Relaxed surfaces of NaSi2As3O12 (R-3)

Miller indices refer to the conventional cell with roughly a = 8.2 Å, c = 21.0 Å. A slab's termination, or an adsorbate's site, needn't be the most stable one. Unless it was free, the lattice is the bulk crystal's, which may come from another functional.

A (10-14) slab (18 As, 6 Na, 72 O and 12 Si atoms), relaxed in r2SCAN+rVV10:
108
Lattice="8.1534 0 0 0 11.8137 0 0 0 27.5852" pbc="T T F"
O 4.325 6.859 7.31
O 4.301 9.781 7.32
O 1.672 2.171 7.437
O 3.923 3.884 7.451
O 4.121 0.993 7.589
O 6.622 8.303 7.896
As 3.121 2.42 8.087
Si 4.254 5.388 8.093
As 5.018 8.326 8.084
Si 3.997 11.231 8.104
O 5.729 5.23 8.733
O 2.483 11.092 8.653
O 7.772 3.345 8.847
O 1.363 8.484 8.788
O 3.009 5.673 9.103
Na 0.408 1.257 9.233
Na 7.939 6.932 9.186
O 5.179 11.168 9.218
As 1.74 9.818 9.62
As 6.561 3.999 9.687
O 4.506 8.252 9.69
O 3.002 2.568 9.801
O 5.421 2.812 10.113
O 0.574 10.846 10.244
O 1.216 5.256 10.847
As 2.837 5.634 10.791
O 6.924 5.144 10.88
O 2.791 9.6 10.911
As 5.295 11.54 10.869
O 6.864 0.204 11.026
Si 4.091 2.737 11.237
O 4.193 0.899 11.361
O 3.955 4.515 11.351
Si 4.099 8.631 11.4
O 3.138 7.098 11.527
O 0.832 0.923 11.658
O 5.052 10.106 11.666
O 7.641 9.495 11.85
Si 0.037 11.172 11.902
O 5.474 7.698 11.997
O 0.042 3.403 12.067
Si 8.143 5.177 12.126
O 8.076 6.94 12.07
O 2.771 2.597 12.423
As 1.129 2.249 12.618
O 5.235 2.77 12.618
As 7.009 8.132 12.573
O 1.461 10.792 12.864
O 3.584 8.859 13.119
O 1.311 5.223 13.335
O 7.196 11.585 13.335
O 6.881 5.117 13.357
Na 4.077 0.839 13.793
As 5.877 3.82 13.782
Na 4.077 6.746 13.793
As 2.276 9.671 13.803
O 1.272 8.374 14.228
O 0.958 1.907 14.251
O 6.843 8.269 14.251
O 4.569 4.632 14.466
O 6.692 2.7 14.721
As 1.144 5.359 15.012
O 2.919 10.722 14.968
As 7.024 11.243 14.968
O 5.383 10.895 15.163
O 0.077 6.551 15.515
Si 0.01 8.315 15.459
O 8.111 10.088 15.518
O 2.679 5.794 15.589
Si 8.116 2.32 15.683
O 0.512 3.996 15.735
O 7.321 0.755 15.927
O 3.102 3.386 15.919
O 5.015 6.394 16.059
O 3.961 0.779 16.224
Si 4.054 4.86 16.186
O 4.198 8.977 16.234
Si 4.062 10.755 16.348
O 1.289 1.474 16.559
As 2.858 1.951 16.716
O 5.363 3.891 16.674
O 6.937 8.235 16.738
O 1.229 8.348 16.705
As 5.317 7.858 16.794
O 7.579 2.646 17.341
O 2.732 10.68 17.473
O 5.151 10.924 17.785
O 3.648 5.24 17.895
As 1.593 9.493 17.898
As 6.413 3.674 17.965
Na 7.745 0.421 18.352
O 2.974 2.324 18.368
Na 0.214 6.559 18.399
O 5.145 7.818 18.482
O 0.381 10.146 18.739
O 6.79 5.008 18.797
O 5.67 2.399 18.932
O 2.425 8.262 18.853
Si 4.157 2.261 19.481
As 3.135 5.165 19.501
Si 3.899 8.103 19.492
As 5.032 11.072 19.499
O 1.531 5.189 19.69
O 4.032 0.685 19.996
O 4.231 9.608 20.135
O 6.481 11.321 20.148
O 3.853 3.711 20.266
O 3.828 6.633 20.276

A (10-14) slab (18 As, 6 Na, 72 O and 12 Si atoms), relaxed in r2SCAN+rVV10 with the first 41 atoms held:
108
Lattice="8.1534 0 0 0 11.8137 0 0 0 27.4561" pbc="T T F"
Si 4.077 7.434 11.44
O 3.984 3.352 11.453
O 4.721 9.058 11.515
O 3.275 5.856 11.675
O 0.802 11.585 11.706
O 0.093 2.275 11.929
O 7.509 8.382 11.866
Si 0 10.007 11.942
Si 0 4.035 12.027
O 8.041 5.825 12.024
O 5.444 6.636 12.267
As 1.123 1.127 12.616
O 2.788 1.427 12.589
O 5.254 1.582 12.707
As 7.015 7.007 12.665
O 1.483 9.54 12.743
O 3.511 7.742 13.105
O 6.841 3.959 13.205
O 1.22 4.087 13.302
O 7.315 10.429 13.418
As 5.892 2.697 13.806
Na 4.077 5.627 13.823
As 2.261 8.557 13.841
Na 4.077 11.534 13.823
O 0.838 0.825 14.229
O 6.934 7.167 14.345
O 1.313 7.295 14.442
O 4.642 3.512 14.541
O 6.67 1.715 14.904
O 2.9 9.672 14.94
As 1.138 4.248 14.982
As 7.03 10.128 15.031
O 5.366 9.827 15.058
O 2.71 4.618 15.38
O 0.112 5.43 15.623
Si 0 7.219 15.62
Si 0 1.247 15.705
O 8.061 8.979 15.718
O 0.645 2.872 15.781
O 7.352 11.483 15.941
O 4.878 5.399 15.972
O 4.282 5.753 7.336
O 4.232 8.66 7.433
O 1.635 1.004 7.539
O 3.859 2.768 7.483
O 4.089 11.709 7.61
O 6.59 7.2 7.845
Si 4.261 4.266 8.092
As 5.003 7.194 8.129
As 3.09 1.3 8.157
O 7.063 1.799 8.168
Si 4.041 10.146 8.172
O 1.274 7.59 8.506
O 5.775 4.103 8.629
O 2.638 10.05 8.964
O 0.035 2.425 9.075
Na 0.279 0.052 9.236
O 3.105 4.582 9.187
Na 7.972 5.933 9.174
O 5.349 10.169 9.153
As 6.567 2.851 9.575
As 1.706 8.694 9.61
O 4.655 7.053 9.79
O 3.039 1.513 9.865
O 5.498 1.696 10.21
O 0.521 9.689 10.268
O 6.965 4.038 10.746
O 1.256 4.186 10.813
As 5.273 10.448 10.828
As 2.893 4.47 10.858
O 2.564 8.026 10.871
O 6.824 10.879 11.147
Si 4.135 1.603 11.32
O 4.189 11.624 11.347
O 3.423 2.089 15.974
Si 3.967 9.692 16.216
Si 4.045 3.733 16.262
O 4.101 11.408 16.331
O 4.256 8.007 16.377
O 1.374 0.366 16.505
As 2.943 0.76 16.834
O 5.596 3.228 16.815
O 6.908 7.1 16.845
As 5.291 6.738 16.868
O 1.236 7.254 16.954
O 2.663 9.729 17.331
O 7.621 1.521 17.358
O 3.316 3.951 17.757
As 1.584 8.563 17.984
As 6.5 2.573 18.054
O 4.983 9.544 18.427
O 2.917 0.804 18.523
Na 0.944 4.79 18.457
O 5.033 6.815 18.587
Na 0.144 11.48 18.555
O 0.348 9.273 18.734
O 5.512 1.314 18.78
O 7.195 3.639 19.056
O 2.733 7.905 19.137
Si 4.317 8.166 19.193
Si 4.116 1.17 19.615
As 3.838 4.249 19.592
As 5.419 10.3 20.02
O 2.427 4.92 20.075
O 6.912 10.801 20.298
O 3.666 2.438 20.414
O 4.245 11.502 20.388
O 4.819 8.765 20.663

A (01-12) slab (12 As, 4 Na, 48 O and 8 Si atoms), relaxed in r2SCAN+rVV10 with the first 30 atoms held:
72
Lattice="8.1534 0 0 0 8.549 0 0 0 26.7834" pbc="T T F"
O 1.483 5.995 11.331
O 0.565 8.467 11.328
O 2.9 3.811 11.607
O 2.764 1.281 11.687
Si 4.077 2.461 11.686
Si 0 6.825 11.745
O 5.297 1.192 11.821
O 5.366 3.704 11.769
As 7.03 3.75 12.067
As 5.215 8.076 12.091
O 7.315 5.38 12.263
O 6.787 7.703 12.487
O 0.802 7.163 13.304
O 4.189 7.513 13.313
Na 0 0.773 13.392
Na 4.077 5.047 13.392
O 3.965 2.582 13.471
O 7.352 2.931 13.479
O 1.367 2.392 14.296
O 0.838 4.715 14.52
As 2.939 2.019 14.692
As 1.123 6.345 14.716
O 2.857 0.354 14.963
Si 0 3.27 15.039
O 2.788 6.391 15.014
O 5.389 0.265 15.097
Si 4.077 7.634 15.098
O 5.254 6.284 15.176
O 7.588 1.628 15.455
O 6.67 4.1 15.452
O 4.706 2.148 7.196
O 7.926 6.395 7.521
Na 8.088 0.066 7.711
O 5.349 6.22 8.489
As 5.144 1.71 8.675
As 7.001 5.895 8.76
O 6.927 1.799 8.873
O 5.082 0.002 8.968
O 6.968 4.2 9.103
O 1.123 1.587 9.263
O 1.251 4.029 9.27
O 3.287 5.641 9.336
Si 8.081 2.925 9.425
Si 4.219 7.131 9.367
O 2.679 8.027 9.45
O 4.216 2.441 9.922
O 7.428 6.761 10.163
As 1.841 0.574 10.437
As 2.253 4.836 10.375
O 4.624 6.978 10.963
O 8.013 2.817 11.075
O 0.057 7.207 15.681
O 3.491 3.118 15.837
As 6.322 0.97 16.358
As 5.92 5.265 16.393
O 0.725 3.359 16.625
O 3.928 7.655 16.862
O 5.458 2.097 17.285
Si 0.048 7.187 17.341
Si 3.925 2.946 17.416
O 4.848 4.482 17.448
O 6.892 6.028 17.55
O 6.96 8.434 17.485
O 1.185 5.925 17.681
O 1.214 8.352 17.725
O 3.107 1.55 17.904
As 2.914 8.407 18.041
As 1.08 4.2 18.056
O 2.794 3.898 18.307
O 0.182 3.877 19.347
Na 3.993 5.705 19.253
O 3.32 7.782 19.482

A (10-14) slab (30 As, 10 Na, 120 O and 20 Si atoms), relaxed in r2SCAN+rVV10 with the first 68 atoms held:
180
Lattice="8.1534 0 0 0 11.8137 0 0 0 36.1159" pbc="T T F"
O 0.838 1.944 14.198
O 6.934 8.286 14.314
O 1.313 8.414 14.411
O 4.642 4.631 14.511
O 6.67 2.833 14.873
O 2.9 10.791 14.909
As 1.138 5.367 14.951
O 5.366 10.946 15.027
As 7.03 11.246 15
O 2.71 5.737 15.349
O 0.112 6.549 15.592
Si 0 8.338 15.589
Si 0 2.366 15.674
O 0.645 3.991 15.75
O 8.061 10.098 15.687
O 7.352 0.788 15.91
O 4.878 6.517 15.941
O 3.432 3.315 16.101
Si 4.077 4.939 16.176
O 4.17 9.021 16.163
O 3.965 0.757 16.258
Si 4.077 10.781 16.262
O 1.367 1.568 16.501
O 6.864 8.173 16.824
As 2.939 1.939 16.9
As 5.2 7.872 16.85
O 1.177 8.328 16.941
O 5.56 4.472 16.978
O 7.588 2.675 17.34
O 2.764 10.705 17.44
O 5.297 10.833 17.537
O 3.238 5.362 17.652
As 1.815 9.443 18.041
Na 0 0.559 18.058
As 6.338 3.489 18.075
Na 0 6.466 18.058
O 4.915 7.571 18.464
O 2.857 2.099 18.579
O 5.389 2.228 18.676
O 0.565 10.258 18.776
O 2.594 8.46 19.138
O 6.976 4.605 19.175
As 5.215 10.994 19.216
O 1.289 4.759 19.292
As 2.953 5.06 19.266
O 6.787 11.364 19.615
O 4.189 0.362 19.858
Si 4.077 2.151 19.854
Si 4.077 7.993 19.94
O 3.984 3.911 19.953
O 4.721 9.618 20.015
O 0.802 0.331 20.206
O 3.275 6.415 20.175
O 0.093 2.834 20.429
O 7.509 8.942 20.366
Si 0 10.566 20.441
Si 0 4.595 20.527
O 8.041 6.384 20.523
O 5.444 7.195 20.767
As 1.123 1.686 21.116
O 2.788 1.987 21.089
O 5.254 2.141 21.206
As 7.015 7.566 21.165
O 1.483 10.099 21.243
O 3.511 8.302 21.605
O 6.841 4.518 21.705
O 1.22 4.646 21.802
O 7.315 10.989 21.918
O 4.332 6.862 7.323
O 1.681 2.156 7.45
O 3.924 3.872 7.444
O 4.296 9.775 7.369
O 4.137 0.991 7.625
O 6.639 8.305 7.848
As 3.128 2.416 8.1
Si 4.268 5.379 8.079
As 5.044 8.322 8.101
Si 3.989 11.231 8.142
O 2.454 11.102 8.639
O 5.752 5.204 8.689
O 7.772 3.304 8.845
O 1.383 8.462 8.796
O 3.034 5.65 9.101
Na 0.406 1.216 9.216
Na 7.918 6.962 9.201
O 5.151 11.156 9.276
As 1.744 9.811 9.612
As 6.568 3.988 9.67
O 4.634 8.211 9.739
O 3.009 2.575 9.815
O 5.428 2.82 10.143
O 0.557 10.812 10.244
O 6.925 5.173 10.831
O 1.213 5.277 10.809
As 2.841 5.631 10.783
O 2.863 9.62 10.848
As 5.287 11.536 10.925
O 6.861 0.198 11.069
Si 4.091 2.737 11.255
O 4.189 0.909 11.396
O 3.951 4.517 11.38
Si 4.121 8.627 11.417
O 3.145 7.101 11.503
O 0.862 0.896 11.647
O 5.05 10.108 11.736
O 7.612 9.487 11.858
Si 0.043 11.148 11.912
O 0.019 3.398 11.99
Si 8.129 5.185 12.075
O 8.077 6.953 12.072
O 5.475 7.699 12.087
O 2.751 2.611 12.436
As 1.101 2.253 12.577
As 7.023 8.134 12.63
O 5.237 2.755 12.658
O 1.478 10.717 12.802
O 3.542 8.819 13.115
O 6.882 5.121 13.313
O 1.258 5.202 13.277
O 7.294 11.559 13.375
As 5.903 3.829 13.785
Na 4.086 6.716 13.75
As 2.278 9.665 13.816
Na 3.991 0.933 13.851
Na 4.162 0.186 22.265
As 5.875 3.268 22.299
As 2.251 9.104 22.331
Na 4.067 6.216 22.366
O 0.86 1.374 22.741
O 6.896 7.73 22.839
O 1.271 7.811 22.803
O 4.611 4.113 23.001
O 6.676 2.215 23.314
As 1.131 4.799 23.486
O 2.916 10.177 23.458
As 7.052 10.679 23.539
O 5.402 10.321 23.679
O 2.678 5.234 24.029
O 0.077 5.98 24.044
Si 0.024 7.747 24.041
O 8.134 9.534 24.126
Si 8.111 1.785 24.204
O 0.542 3.446 24.258
O 3.103 2.825 24.38
O 7.292 0.222 24.469
O 5.009 5.832 24.613
O 3.964 0.21 24.72
Si 4.032 4.305 24.699
O 4.203 8.416 24.736
Si 4.063 10.195 24.861
O 1.293 0.921 25.047
As 2.866 1.396 25.191
O 5.291 3.313 25.268
As 5.312 7.301 25.333
O 6.94 7.655 25.307
O 1.228 7.76 25.285
O 7.597 2.121 25.872
O 2.726 10.112 25.973
O 5.144 10.358 26.301
O 3.52 4.721 26.377
As 1.585 8.945 26.446
As 6.409 3.122 26.504
O 3.003 1.776 26.84
Na 0.236 5.97 26.915
Na 7.748 11.716 26.9
O 5.12 7.282 27.015
O 6.77 4.47 27.32
O 0.382 9.629 27.271
O 2.402 7.729 27.427
O 5.699 1.83 27.477
Si 4.164 1.702 27.974
As 3.11 4.611 28.015
Si 3.885 7.554 28.036
As 5.026 10.516 28.016
O 1.515 4.627 28.268
O 4.016 0.128 28.49
O 3.857 3.157 28.747
O 4.229 9.06 28.672
O 6.472 10.776 28.666
O 3.822 6.07 28.793
